Relaxed structures: V(110) on Ti-ended Ti2SnC(0001) (211 MAX structure)

The metal film is strained to fit the substrate, and the learned potential PET-MAD placed it. DFT then relaxed the substrate's upper half and the film's two nearest planes, with the rest of the film rigid.

The substrate's slab alone (16 C, 16 Sn and 32 Ti atoms), relaxed in r2SCAN+rVV10:
64
Lattice="6.3122 0 0 0 10.9331 0 0 0 31.4706" pbc="T T F"
Sn 0.005 1.819 5.5
Sn 3.161 1.819 5.5
Sn 1.583 4.552 5.5
Sn 4.739 4.552 5.5
Sn 0.005 7.286 5.5
Sn 3.161 7.286 5.5
Sn 1.583 10.019 5.5
Sn 4.739 10.019 5.5
Ti 1.578 0.911 7.999
Ti 4.734 0.911 7.999
Ti 0 3.644 7.999
Ti 3.156 3.644 7.999
Ti 1.578 6.378 7.999
Ti 4.734 6.378 7.999
Ti 0 9.111 7.999
Ti 3.156 9.111 7.999
C 0 0 9.098
C 3.156 0 9.098
C 1.578 2.733 9.098
C 4.734 2.733 9.098
C 0 5.467 9.098
C 3.156 5.467 9.098
C 1.578 8.2 9.098
C 4.734 8.2 9.098
Ti 0 1.822 10.214
Ti 3.156 1.822 10.214
Ti 1.578 4.556 10.214
Ti 4.734 4.556 10.214
Ti 0 7.289 10.214
Ti 3.156 7.289 10.214
Ti 1.578 10.022 10.214
Ti 4.734 10.022 10.214
Sn 1.578 0.911 12.525
Sn 4.734 0.911 12.525
Sn 0 3.644 12.525
Sn 3.156 3.644 12.525
Sn 1.578 6.378 12.525
Sn 4.734 6.378 12.525
Sn 0 9.111 12.525
Sn 3.156 9.111 12.525
Ti 0 1.822 14.841
Ti 3.156 1.822 14.841
Ti 1.578 4.555 14.841
Ti 4.734 4.555 14.841
Ti 0 7.288 14.841
Ti 3.156 7.288 14.841
Ti 1.578 10.022 14.841
Ti 4.734 10.022 14.841
C 0 0 15.992
C 3.156 0 15.992
C 1.578 2.733 15.992
C 4.735 2.733 15.992
C 0 5.466 15.992
C 3.156 5.466 15.992
C 1.578 8.2 15.992
C 4.735 8.2 15.992
Ti 1.578 0.911 17.037
Ti 4.734 0.911 17.037
Ti 0 3.644 17.037
Ti 3.156 3.644 17.037
Ti 1.578 6.377 17.037
Ti 4.734 6.377 17.037
Ti 0 9.111 17.037
Ti 3.156 9.111 17.037

The strained film alone (44 V atoms), relaxed in r2SCAN+rVV10:
44
Lattice="6.3122 0 0 0 10.9331 0 0 0 31.4706" pbc="T T F"
V 4.562 0.678 19.45
V 0.545 1.672 19.45
V 2.84 2.666 19.45
V 5.136 3.66 19.45
V 1.119 4.654 19.45
V 3.414 5.648 19.45
V 5.71 6.642 19.45
V 1.693 7.636 19.45
V 3.988 8.63 19.45
V 6.283 9.624 19.45
V 2.267 10.617 19.45
V 0.258 0.181 21.437
V 2.553 1.175 21.437
V 4.848 2.169 21.437
V 0.832 3.163 21.437
V 3.127 4.157 21.437
V 5.422 5.151 21.437
V 1.405 6.144 21.437
V 3.701 7.138 21.437
V 5.996 8.132 21.437
V 1.979 9.126 21.437
V 4.275 10.12 21.437
V 4.562 0.678 23.527
V 0.545 1.672 23.527
V 2.841 2.666 23.527
V 5.136 3.659 23.527
V 1.119 4.653 23.527
V 3.415 5.647 23.527
V 5.71 6.641 23.527
V 1.693 7.635 23.527
V 3.989 8.629 23.527
V 6.284 9.623 23.527
V 2.267 10.617 23.527
V 0.259 0.181 25.631
V 2.554 1.175 25.631
V 4.849 2.168 25.631
V 0.833 3.163 25.631
V 3.128 4.156 25.631
V 5.423 5.15 25.631
V 1.406 6.144 25.631
V 3.702 7.138 25.631
V 5.997 8.132 25.631
V 1.98 9.126 25.631
V 4.276 10.12 25.631
